Relaxed structures: amorphous SiO2/HfO2 with an oxide layer of 75% Ta and 25% Po

Each slab has the added oxide between SiO2 below and HfO2 above. Learned potentials melted, quenched and relaxed it. DFT then relaxed only its middle, for up to 12 steps.

A slab (Hf24O115Po2Si24Ta6), relaxed in r2SCAN:
171
Lattice="10.5 0 0 0 10.5 0 0 0 30" pbc="T T F"
O 3.56 4.599 5.491
O 1.228 3.155 5.694
O 6.222 5.467 5.745
O 5.62 2.829 5.817
O 1.014 5.761 5.844
O 0.452 0.403 6.088
Si 5.069 4.354 6.137
Si 2.032 4.522 6.143
O 6.392 0.08 6.202
O 8.871 6.285 6.159
O 6.923 8.059 6.266
O 0.21 8.219 6.349
Si 7.275 6.494 6.5
Si 10.4 6.647 6.645
Si 0.953 1.858 6.655
Si 6.131 1.59 6.769
Si 10.399 9.663 7.021
Si 7.186 9.444 7.081
O 8.786 9.761 7.191
O 2.431 1.623 7.264
O 7.603 1.926 7.328
O 10.278 2.245 7.709
O 4.848 4.446 7.744
O 2.263 4.556 7.755
O 5.017 1.381 7.923
O 8.531 4.134 8.084
O 7.056 6.276 8.091
Si 8.781 2.547 8.216
O 0.083 6.417 8.255
Si 3.51 1.493 8.456
O 0.661 9.747 8.467
O 6.623 9.384 8.616
Si 3.548 4.322 8.713
Si 7.683 5.137 9.022
O 3.064 0.186 9.266
O 3.448 2.837 9.361
Si 1.865 9.658 9.586
O 8.619 2.309 9.829
O 6.429 4.586 9.848
Si 10.254 6.216 9.836
O 2.771 8.317 9.919
O 8.669 5.987 9.972
O 3.83 5.096 10.114
O 5.208 7.103 10.168
Si 6.554 9.551 10.193
O 7.122 0.463 10.604
Si 5.335 5.548 10.583
O 0.371 4.933 10.653
O 0.17 7.527 10.682
Si 4.146 8.165 10.836
O 7.541 8.412 10.778
O 5.031 9.528 10.755
O 1.012 9.963 10.941
Si 7.83 1.77 11.182
Si 0.372 8.714 11.748
O 6.665 2.612 11.916
O 8.617 4.422 12.062
Si 10.253 4.486 12.108
O 5.891 5.41 12.113
O 8.925 1.328 12.305
Si 7.905 8.349 12.339
O 3.838 7.738 12.351
O 9.426 8.991 12.505
O 0.328 3.053 12.602
Si 7.418 5.295 12.754
O 7.963 6.824 12.847
Po 4.934 1.951 13.075
O 1.188 8.546 13.122
O 0.117 5.619 13.201
O 6.891 9.247 13.154
Si 9.958 1.905 13.399
O 0.406 0.714 14.015
O 3.07 1.244 13.961
O 7.239 4.754 14.243
O 4.971 3.484 14.321
O 6.033 0.926 14.401
Po 4.31 7.282 14.404
Ta 0.059 9.143 14.593
O 9.255 2.586 14.688
Si 0.484 5.796 14.761
O 2.089 5.583 14.894
O 3.239 8.801 14.93
O 8.778 9.569 15.081
Ta 6.859 9.836 15.092
O 0.04 7.315 15.197
O 5.862 8.271 15.379
Ta 2.038 1.294 15.487
O 2.331 3.126 15.807
Ta 6.309 4.088 15.762
O 10.302 4.735 15.787
O 1.153 9.783 15.952
O 7.486 2.862 16.508
Ta 2.92 4.835 16.549
O 3.586 6.718 16.493
Ta 9.462 3.135 16.554
O 3.272 0.578 16.657
O 0.275 1.784 16.702
O 6.926 5.547 16.677
O 4.649 4.163 16.815
O 6.856 10.483 16.835
Hf 2.833 8.714 16.974
O 9.319 4.537 18.127
O 1.852 4.787 18.067
O 4.361 9.232 18.11
O 1.641 7.503 18.243
O 8.994 2.089 18.376
O 9.038 7.213 18.492
O 1.873 9.986 18.47
O 9.078 10.081 18.511
Hf 7.329 0.723 18.634
O 5.445 1.707 18.619
Hf 7.287 6.113 18.613
O 5.623 7.001 18.562
O 2.005 2.013 18.734
Hf 3.631 0.687 18.828
Hf 0.247 6.061 18.773
Hf 0.24 0.718 18.879
O 7.114 4.416 19.693
O 3.907 4.404 19.806
O 6.958 9.674 19.82
Hf 5.236 8.373 19.915
Hf 5.441 3.202 20.049
Hf 9.016 3.381 19.989
Hf 2.161 3.513 20.026
Hf 8.914 8.645 19.999
Hf 1.974 8.596 20.075
O 0.317 4.554 20.173
O 0.217 9.758 20.337
O 7.348 1.985 20.438
O 3.66 9.863 20.358
O 0.041 1.98 20.461
O 3.728 2.003 20.535
O 0.232 7.212 20.457
O 7.33 7.22 20.482
O 3.587 7.294 20.506
O 1.952 3.149 22.132
O 5.455 3.152 22.129
O 8.946 3.155 22.133
O 1.968 8.398 22.125
O 5.462 8.401 22.125
O 8.954 8.403 22.131
O 1.957 0.623 22.321
O 5.461 0.626 22.32
O 8.959 0.625 22.323
O 1.961 5.871 22.324
O 5.461 5.873 22.327
O 8.96 5.877 22.335
Hf 0.208 1.739 22.614
Hf 3.709 1.74 22.609
Hf 7.209 1.744 22.612
Hf 0.213 6.986 22.614
Hf 3.712 6.989 22.611
Hf 7.209 6.992 22.617
Hf 1.958 4.402 23.717
Hf 5.457 4.403 23.717
Hf 8.956 4.403 23.721
Hf 1.963 9.651 23.71
Hf 5.462 9.654 23.709
Hf 8.96 9.655 23.715
O 0.21 0.298 24.14
O 3.71 0.302 24.134
O 7.212 0.304 24.137
O 0.202 3.107 24.087
O 3.708 3.109 24.084
O 7.202 3.11 24.09
O 0.212 5.549 24.147
O 3.707 5.552 24.142
O 7.207 5.553 24.146
O 0.218 8.357 24.081
O 3.716 8.36 24.082
O 7.206 8.362 24.089

A slab (Hf24O115Po2Si24Ta6), relaxed in r2SCAN:
171
Lattice="10.5 0 0 0 10.5 0 0 0 30" pbc="T T F"
O 8.038 7.598 5.407
O 9.515 9.741 5.43
O 1.297 8.131 5.493
O 1.614 5.299 5.61
O 1.598 0.231 5.657
O 8.597 4.931 5.793
O 2.584 2.646 5.907
O 6.602 9.758 5.886
Si 8.099 9.102 6.037
Si 0.568 9.525 5.99
Si 1.216 6.733 6.333
O 4.185 0.449 6.368
O 0.085 3.268 6.405
Si 1.607 3.85 6.415
Si 8.619 6.443 6.371
Si 2.69 1.112 6.49
O 10.165 6.702 6.773
Si 9.147 3.828 6.868
O 7.977 2.748 7.034
Si 5.559 10.349 7.026
O 8.351 9.051 7.649
O 0.426 9.484 7.617
O 7.773 6.522 7.744
O 2.138 6.81 7.668
O 6.371 1.012 7.773
O 2.039 4.202 7.933
O 2.243 1.185 8.059
O 9.152 0.88 8.234
Si 7.746 1.691 8.23
O 5.19 9.317 8.258
O 9.245 4.48 8.377
Si 9.56 9.828 8.404
Si 2.451 5.575 8.681
Si 8.066 5.465 8.924
O 4.051 5.562 8.927
O 6.657 4.666 9.004
Si 1.786 1.472 9.583
O 7.557 2.272 9.725
Si 5.239 4.865 9.794
Si 5.777 9.223 9.832
O 0.918 2.84 9.853
O 9.547 9.269 9.938
O 1.533 5.532 10.027
O 8.774 6.215 10.117
O 0.917 0.289 10.198
O 4.671 3.418 10.223
O 6.52 7.803 10.23
O 6.805 10.405 10.306
O 3.101 1.474 10.536
Si 1.001 4.165 10.791
O 4.53 9.346 10.873
Si 7.512 1.228 10.976
Si 10.144 10.295 11.061
O 5.372 5.713 11.172
Si 3.66 2.759 11.285
O 9.049 0.907 11.371
O 10.12 4.52 11.564
Si 9.2 5.941 11.649
Si 6.385 6.914 11.63
O 2.364 3.773 11.695
O 6.876 1.882 12.278
O 7.677 6.126 12.292
O 10.119 7.016 12.303
Po 1.649 7.673 12.412
Si 4.653 9.165 12.512
O 0.161 9.748 12.479
O 5.72 7.916 12.711
O 4.237 2.692 12.771
O 2.483 6.04 13.15
O 3.226 8.842 13.097
O 5.18 10.477 13.286
Hf 3.519 4.483 13.611
O 5.334 5.019 14.03
Po 5.955 1.606 14.149
O 0.939 8.133 14.238
Si 0.101 9.55 14.166
O 9.092 9.384 14.658
O 0.969 0.229 14.836
O 2.632 3.581 15.053
O 7.001 0.359 15.303
O 7.212 7.426 15.359
Hf 6.465 5.61 15.501
O 7.712 4.099 15.781
O 3.144 8.937 15.976
Ta 7.617 9.158 15.965
O 1.875 5.913 16.13
O 10.338 4.257 16.175
O 4.968 2.234 16.304
Hf 1.964 0.105 16.566
Ta 1.688 3.959 16.636
O 5.022 5.531 16.741
Si 8.917 3.753 16.801
O 1.378 2.098 16.887
Ta 2.242 7.595 16.891
O 0.781 8.963 16.869
O 9.063 2.214 17.247
O 5.99 9.081 17.242
O 8.748 9.197 17.367
O 3.658 0.543 17.931
O 3.238 3.755 17.978
Ta 4.691 2.295 18.095
O 3.277 6.511 18.138
O 8.71 4.581 18.22
O 6.814 6.449 18.329
O 1.082 0.332 18.52
O 2.942 8.832 18.525
Ta 5.032 5.761 18.649
O 0.971 7.22 18.579
O 5.975 0.83 18.734
O 5.819 3.829 18.715
O 0.792 4.023 18.693
Hf 10.33 9.091 18.709
Ta 4.902 9.503 18.724
Hf 10.295 1.947 18.81
Hf 10.094 5.768 19.265
O 9.289 0.18 19.465
O 4.953 7.627 19.52
O 9.151 7.654 19.463
O 3.561 2.19 19.925
O 8.771 2.488 20.029
Hf 2.612 7.344 20.039
Hf 2.445 0.4 20.14
Hf 2.393 3.859 20.077
Hf 7.437 3.994 20.108
Hf 7.283 7.311 20.093
Hf 7.48 0.731 20.172
O 3.643 5.435 20.211
O 6.686 9.303 20.303
O 1.183 9.123 20.54
O 4.059 9.851 20.468
O 1.07 2.139 20.553
O 6.163 5.628 20.628
O 8.701 5.551 20.603
O 1.123 5.725 20.625
O 6.372 2.317 20.74
O 2.247 0.463 22.26
O 7.498 0.463 22.264
O 2.245 3.963 22.262
O 7.497 3.962 22.266
O 2.248 7.463 22.259
O 7.499 7.462 22.265
O 4.969 0.463 22.457
O 10.219 0.463 22.453
O 4.967 3.961 22.456
O 10.217 3.964 22.457
O 4.971 7.462 22.456
O 10.218 7.463 22.456
Hf 0.833 2.214 22.744
Hf 6.085 2.213 22.749
Hf 0.833 5.714 22.743
Hf 6.084 5.711 22.747
Hf 0.835 9.213 22.741
Hf 6.085 9.212 22.746
Hf 3.497 0.461 23.846
Hf 8.75 0.461 23.848
Hf 3.496 3.96 23.847
Hf 3.498 7.461 23.843
Hf 8.748 7.463 23.849
Hf 8.747 3.962 23.85
O 2.202 2.214 24.218
O 7.454 2.215 24.224
O 2.201 5.717 24.217
O 7.452 5.714 24.223
O 2.203 9.216 24.216
O 7.453 9.215 24.222
O 4.644 2.212 24.273
O 9.895 2.211 24.27
O 4.642 5.71 24.269
O 9.895 5.713 24.271
O 4.644 9.211 24.269
O 9.896 9.213 24.269

A slab (Hf24O115Po2Si24Ta6), relaxed in r2SCAN:
171
Lattice="10.5 0 0 0 10.5 0 0 0 30" pbc="T T F"
O 6.117 7.909 5.445
O 3.55 8.438 5.384
O 8.722 7.001 5.616
O 0.806 8.001 5.578
O 2.307 5.9 5.825
O 5.354 0.035 6.043
Si 2.321 7.546 6.006
O 6.654 5.325 6.086
Si 4.986 8.916 6.07
Si 7.18 6.887 6.176
O 6.625 2.439 6.447
Si 10.06 7.42 6.482
O 7.717 10.283 6.912
Si 6.469 0.862 6.968
O 0.992 3.598 7.019
Si 6.401 3.985 7.029
Si 1.484 5.181 7.073
O 0.138 6.085 7.243
O 9.618 8.591 7.534
O 4.889 4.062 7.598
O 2.421 7.739 7.621
O 7.299 7.582 7.662
O 4.834 8.659 7.677
Si 8.091 9.01 7.899
O 7.447 4.266 8.228
O 2.571 5.163 8.299
Si 1.266 2.675 8.354
O 0.709 1.144 8.466
O 2.889 2.609 8.545
Si 3.432 8.661 8.471
O 2.777 10.134 8.463
O 6.251 1.048 8.592
Si 3.678 4.028 8.665
O 6.09 6.022 9.438
O 7.841 9.574 9.385
Si 1.63 0.23 9.468
O 0.402 3.485 9.537
Si 7.263 4.922 9.67
O 4.056 7.863 9.807
Si 6.903 0.307 9.879
O 8.809 5.292 10.046
O 0.707 9.638 10.238
O 3.855 4.329 10.266
Si 5.364 7.082 10.447
Si 9.97 4.27 10.606
O 2.403 1.058 10.651
O 7.795 1.367 10.682
O 6.763 3.82 10.757
O 5.67 10.351 10.789
O 6.651 7.794 11.129
Si 7.636 2.706 11.559
O 0.41 5.167 11.567
Si 3.643 5.179 11.639
O 9.158 3.293 11.661
O 5.022 6.066 11.744
O 2.595 6.427 11.72
Si 0.408 9.467 11.845
Si 2.685 0.863 12.241
Si 5.3 10.004 12.329
O 0.578 7.928 12.358
O 4.566 8.565 12.417
O 9.643 10.18 12.441
O 1.851 9.984 12.567
O 4.212 0.659 12.714
O 3.27 4.252 12.896
O 6.899 2.404 12.958
O 2.026 2.009 13.101
Ta 6.572 7.527 13.057
O 6.622 9.744 13.247
Po 2.461 7.736 13.262
Po 10.223 5.553 13.444
O 8.346 7.854 13.44
O 6.92 5.662 13.624
Si 2.222 3.424 13.855
O 0.642 3.874 13.993
Hf 8.709 9.793 14.247
O 1.301 6.38 14.333
Si 7.137 2.204 14.563
O 5.459 7.596 14.593
O 8.283 1.135 14.792
O 7.569 3.639 15.157
Si 7.127 5.177 15.152
O 0.027 9.909 15.248
O 2.851 3.33 15.304
O 5.799 1.771 15.395
O 8.415 5.939 15.795
O 8.028 8.894 15.938
O 3.006 7.679 15.992
O 5.786 5.412 16.111
Hf 4.975 7.774 16.433
O 5.037 9.678 16.595
O 0.722 1.862 16.894
Ta 0.377 0.033 16.979
Ta 5.197 0.965 17.005
O 1.641 5.136 17.042
Hf 8.697 7.458 17.002
O 0.214 7.662 16.951
Hf 2.206 3.163 17.2
O 3.559 1.696 17.37
Ta 1.876 6.9 17.373
O 6.629 7.182 17.781
O 1.774 9.838 18.009
Ta 5.535 5.199 18.064
O 4.013 6.747 18.103
O 9.485 10.23 18.142
O 4.133 4.011 18.33
O 6.902 3.972 18.332
O 6.383 1.17 18.364
O 8.967 6.874 18.992
O 9.245 2.983 19.302
O 1.873 3.16 19.271
O 1.755 6.902 19.288
O 4.098 10.385 19.27
O 7.279 9.541 19.394
Hf 7.033 7.554 19.825
O 5.678 5.883 19.856
Ta 7.489 3.134 19.978
Hf 2.098 10.216 20.024
Hf 5.733 0.056 20.207
Hf 9.257 10.185 20.191
O 0.383 0.984 20.328
Hf 3.754 3.174 20.297
Hf 3.796 6.913 20.28
O 0.39 8.938 20.297
O 5.62 2.377 20.36
Hf 0.282 3.118 20.5
Hf 10.339 6.952 20.459
O 5.377 8.37 20.536
O 0.298 5.059 20.74
O 7.964 1.316 20.845
O 2.898 1.478 20.94
O 7.826 4.695 20.874
O 3.231 5.021 20.897
O 2.844 8.544 20.935
O 8.539 8.288 20.999
O 4.267 3.215 22.517
O 9.516 3.212 22.516
O 4.268 6.704 22.516
O 9.516 6.709 22.515
O 4.27 10.204 22.511
O 9.522 10.207 22.515
O 1.737 3.207 22.706
O 6.987 3.209 22.71
O 1.738 6.706 22.707
O 6.989 6.707 22.712
O 1.742 10.207 22.714
O 6.993 10.206 22.704
Hf 2.854 1.459 22.996
Hf 8.105 1.459 22.992
Hf 2.857 4.958 22.998
Hf 8.106 4.958 22.998
Hf 2.857 8.456 22.994
Hf 8.109 8.456 22.997
Hf 0.268 3.208 24.1
Hf 5.519 3.207 24.102
Hf 0.27 6.707 24.101
Hf 5.519 6.705 24.103
Hf 0.269 10.206 24.103
Hf 5.522 10.205 24.095
O 1.413 1.459 24.525
O 4.222 1.46 24.467
O 6.664 1.454 24.517
O 9.47 1.461 24.468
O 1.417 4.955 24.524
O 4.223 4.965 24.476
O 6.668 4.954 24.527
O 9.474 4.965 24.473
O 1.419 8.455 24.523
O 4.226 8.458 24.466
O 6.669 8.459 24.524
O 9.476 8.459 24.473

A slab (Hf24O115Po2Si24Ta6), relaxed in r2SCAN:
171
Lattice="10.5 0 0 0 10.5 0 0 0 30" pbc="T T F"
O 10.174 3.996 5.392
O 0.719 6.55 5.459
O 10.313 9.225 5.552
O 7.575 3.194 5.693
O 9.475 1.37 5.783
O 2.319 4.42 5.77
O 6.128 1.006 5.869
O 4.923 3.544 6.044
Si 0.816 5 6.024
Si 9.132 2.937 6.1
Si 0.765 8.012 6.163
O 2.261 8.677 6.223
O 4.152 6.164 6.312
Si 10.264 0.127 6.436
Si 6.217 2.586 6.371
O 5.412 8.695 6.446
Si 3.755 4.588 6.543
O 3.888 0.28 6.623
O 1.303 0.606 6.652
Si 5.433 10.312 6.764
Si 2.505 10.096 7.025
Si 4.936 7.294 7.189
O 0.504 5.069 7.622
O 6.242 6.45 7.636
O 9.269 3.171 7.704
O 0.287 7.834 7.707
O 9.679 10.195 7.899
O 6.409 2.52 7.996
O 3.454 4.271 8.107
O 8.171 8.088 8.057
O 6.099 10.469 8.247
Si 9.75 4.507 8.489
O 4.032 7.667 8.493
Si 9.619 8.668 8.457
O 8.523 5.543 8.615
Si 7.463 6.754 8.629
O 2.544 9.824 8.617
Si 6.594 1.3 9.057
Si 3.362 8.764 9.498
O 8.025 0.815 9.684
Si 3.011 4.298 9.724
O 2.121 5.623 9.94
O 10.113 4.053 9.98
O 9.77 8.787 10.016
O 6.867 7.089 10.081
O 2.03 3.068 10.215
O 5.759 1.833 10.319
O 4.465 9.592 10.351
O 2.337 8.105 10.548
O 10.393 1.509 10.71
Si 0.51 3.014 10.859
O 4.212 4.393 10.876
Si 8.977 0.785 11.029
Si 1.602 6.717 10.989
O 0.014 6.862 11.077
Si 9.714 8.313 11.605
Si 6.725 7.11 11.678
Si 6.402 1.741 11.8
O 8.036 1.855 11.939
Si 4.926 9.641 11.892
O 9.133 9.938 11.902
O 6.246 5.612 12.076
O 5.646 8.213 12.143
O 8.279 7.475 12.189
O 6.003 0.277 12.319
Si 5.085 4.467 12.255
O 0.297 3.485 12.402
O 5.839 3.038 12.541
O 2.118 6.481 12.512
O 3.604 10.049 12.76
O 0.004 8.2 13.151
Po 8.906 4.002 13.274
O 4.43 4.649 13.751
Ta 2.018 7.728 13.947
O 3.816 7.581 14.208
Si 3.516 0.058 14.326
O 9.694 5.596 14.303
O 6.929 7.385 14.376
Ta 8.756 7.582 14.355
O 7.121 4.542 14.606
O 3.157 1.608 14.677
O 9.059 2.575 14.67
O 2.187 9.622 14.779
O 8.766 9.31 14.928
O 4.851 10.026 15.069
Ta 5.456 4.383 15.372
O 1.398 6.954 15.465
Hf 5.309 7.986 15.582
O 1.406 3.973 15.848
O 6.449 2.668 16.162
O 5.366 5.988 16.233
O 9.11 7.182 16.238
Ta 2.377 2.462 16.344
Hf 0.156 5.528 16.281
Ta 8.272 2.436 16.447
O 1.107 1.115 16.554
O 4.09 3.58 16.714
O 6.697 8.874 16.723
O 8.45 0.632 16.751
O 9.371 4.01 16.869
Hf 1.919 9.753 16.892
O 3.758 8.343 16.969
Ta 8.696 9.14 16.959
O 3.451 0.71 17.179
O 0.076 9.178 17.205
Po 5.399 0.506 17.489
O 0.383 5.663 18.242
O 2.257 2.779 18.379
O 8.062 2.69 18.508
O 8.035 5.818 18.706
O 3.153 5.921 18.755
O 2.28 9.255 18.796
O 8.259 9.261 18.772
O 5.248 2.048 18.924
Hf 3.892 4.016 18.878
Hf 9.282 4.371 18.934
Hf 3.857 7.9 18.964
O 5.185 9.737 19.075
O 5.617 7.43 19.795
O 5.603 4.343 19.878
O 0.157 0.727 19.977
Hf 6.821 2.498 20.142
Hf 1.408 5.995 20.13
Hf 1.442 2.225 20.248
Hf 6.863 5.94 20.246
Hf 6.904 9.208 20.191
O 0.302 4.081 20.254
O 0.326 7.616 20.254
Hf 1.086 9.496 20.356
O 7.459 0.649 20.63
O 2.879 3.973 20.637
O 8.054 4.104 20.708
O 2.832 7.599 20.72
O 2.603 0.635 20.773
O 7.944 7.606 20.824
O 1.546 2.375 22.352
O 6.796 2.377 22.357
O 1.537 5.861 22.355
O 6.787 5.861 22.357
O 1.544 9.365 22.354
O 6.796 9.365 22.355
O 4.071 2.37 22.549
O 9.32 2.367 22.547
O 9.32 9.362 22.543
O 4.063 5.869 22.556
O 9.314 5.863 22.551
O 4.066 9.366 22.55
Hf 2.956 0.62 22.838
Hf 8.207 0.614 22.837
Hf 2.95 4.118 22.842
Hf 8.197 4.114 22.843
Hf 2.95 7.617 22.842
Hf 8.202 7.613 22.839
Hf 0.287 2.366 23.935
Hf 5.538 2.369 23.939
Hf 0.282 5.862 23.939
Hf 5.534 5.867 23.942
Hf 0.286 9.362 23.935
Hf 5.536 9.366 23.937
O 1.578 0.618 24.303
O 6.83 0.619 24.304
O 1.574 4.115 24.313
O 6.824 4.118 24.318
O 1.575 7.614 24.31
O 6.827 7.615 24.308
O 4.39 0.618 24.365
O 9.639 0.612 24.362
O 4.383 4.118 24.371
O 9.632 4.113 24.369
O 4.385 7.621 24.372
O 9.635 7.615 24.367

A slab (Hf24O115Po2Si24Ta6), relaxed in r2SCAN:
171
Lattice="10.5 0 0 0 10.5 0 0 0 30" pbc="T T F"
O 3.506 0.895 5.276
O 6.03 0.002 5.403
O 0.724 1.404 5.427
O 8.492 1.073 5.504
O 3.828 8.836 5.715
Si 4.524 10.298 5.939
Si 2.151 1.126 6.159
Si 7.138 0.727 6.349
Si 9.848 1.529 6.284
O 7.426 4.479 6.332
O 1.508 7.546 6.277
O 4.62 3.964 6.388
O 1.972 4.996 6.485
O 9.909 5.659 6.567
O 9.697 3.078 6.69
Si 2.565 8.672 6.76
O 6.497 2.115 6.92
O 1.912 10.171 6.881
Si 6.124 3.7 6.991
Si 8.919 4.444 7.038
Si 0.924 6.165 6.951
O 2.488 2.455 7.055
Si 3.104 3.962 7.056
O 7.571 10.186 7.533
O 4.598 0.019 7.577
O 9.974 0.565 7.597
O 3.237 8.404 8.234
Si 8.942 10.105 8.415
O 6.092 4.233 8.535
O 3.309 4.565 8.521
O 0.801 6.593 8.52
O 9.435 8.549 8.649
O 8.658 4.427 8.657
Si 4.135 9.627 8.862
Si 4.666 4.071 9.36
Si 10.275 7.407 9.489
O 4.513 2.479 9.606
O 5.423 9.242 9.718
O 3.311 0.158 9.873
O 8.776 0.163 9.941
Si 9.296 4.608 10.095
O 0.152 3.705 10.248
O 9.434 6.226 10.23
Si 3.619 1.584 10.612
O 4.732 4.854 10.742
O 0.586 8.178 10.667
O 2.31 2.452 10.987
O 8.265 3.953 11.142
Si 5.786 8.729 11.21
O 7.408 8.768 11.184
O 4.999 7.36 11.299
Si 8.115 10.225 11.344
Si 0.798 2.788 11.427
O 0.169 1.281 11.714
O 7.055 0.883 11.752
Si 5.233 5.887 11.857
O 4.437 1.437 12.014
O 6.806 5.85 12.17
Si 0.965 7.787 12.195
O 2.483 7.23 12.335
Si 7.543 4.448 12.488
O 5.355 9.62 12.512
Si 5.717 0.706 12.67
O 8.987 9.941 12.726
O 0.543 3.553 12.819
O 10.474 6.681 12.796
O 6.331 3.429 12.881
O 1.122 9.223 13.034
O 4.385 5.65 13.217
Po 0.088 0.323 13.499
O 8.623 4.636 13.641
Si 3.013 6.421 13.637
Ta 0.02 5.027 13.987
O 1.931 5.346 14.114
O 6.044 1.162 14.236
O 3.754 2.546 14.763
Po 5.626 3.127 14.817
O 3.272 7.38 14.92
O 9.945 6.654 15.268
O 7.127 6.731 15.38
O 10.332 4.2 15.645
Ta 8.564 7.963 15.703
O 10.131 9.304 15.754
O 7.439 9.553 15.868
O 1.777 0.144 16.113
O 4.831 5.659 16.412
Hf 3.271 1.451 16.47
O 4.75 10.399 16.535
Ta 3.135 6.602 16.682
O 1.752 5.504 16.804
Si 0.886 9.493 16.775
Ta 6.505 0.336 16.888
O 7.918 1.714 17.039
O 5.363 2.28 17.011
O 1.985 2.792 16.995
Hf 10.122 5.616 17.087
O 1.811 8.154 17.052
Ta 6.6 6.064 17.164
O 8.655 7.346 17.387
O 8.19 4.78 17.468
O 6.155 7.625 18.023
O 0.425 9.568 18.396
O 10.455 1.635 18.543
Hf 8.758 2.778 18.491
O 3.413 1.538 18.614
O 10.428 4.192 18.65
O 5.88 4.908 18.568
O 3.292 6.862 18.625
O 6.697 10.266 18.691
O 0.254 6.764 18.783
Hf 1.637 2.855 18.913
Hf 4.962 2.981 18.967
O 3.314 4.169 19.007
O 3.205 9.328 19.017
Ta 1.759 8.098 19.225
O 6.959 2.795 19.484
Hf 6.655 8.207 19.91
O 7.99 6.706 20.038
Hf 10.438 0.294 20.122
Hf 3.461 0.258 20.306
O 8.816 1.502 20.324
Hf 3.625 5.674 20.341
O 1.65 1.332 20.423
Hf 6.918 5.076 20.366
Hf 0.01 5.453 20.36
Hf 6.957 0.768 20.504
O 5.047 1.531 20.474
O 5.381 6.707 20.537
O 1.842 6.746 20.672
O 8.265 9.46 20.716
O 1.46 4.143 20.768
O 8.772 4.282 20.773
O 1.363 9.282 20.78
O 5.285 9.494 20.844
O 5.06 4.152 20.868
O 6.847 5.358 22.448
O 3.351 0.108 22.46
O 6.854 0.109 22.462
O 10.355 0.11 22.456
O 3.342 5.359 22.453
O 10.357 5.359 22.453
O 6.851 8.083 22.645
O 10.35 8.084 22.648
O 3.354 2.832 22.653
O 6.858 2.833 22.65
O 10.356 2.832 22.655
O 3.349 8.083 22.654
Hf 1.604 3.95 22.941
Hf 5.104 3.948 22.934
Hf 8.607 3.947 22.937
Hf 1.6 9.2 22.941
Hf 5.101 9.2 22.944
Hf 8.602 9.2 22.94
Hf 3.355 1.363 24.044
Hf 6.856 1.365 24.044
Hf 10.356 1.361 24.044
Hf 3.347 6.611 24.038
Hf 6.849 6.613 24.033
Hf 10.35 6.614 24.038
O 1.603 0.069 24.416
O 5.104 0.07 24.417
O 8.609 0.07 24.414
O 1.601 5.32 24.415
O 5.097 5.319 24.403
O 8.6 5.322 24.404
O 1.607 2.512 24.471
O 5.108 2.512 24.464
O 8.605 2.513 24.471
O 1.596 7.763 24.468
O 5.102 7.76 24.466
O 8.597 7.762 24.465
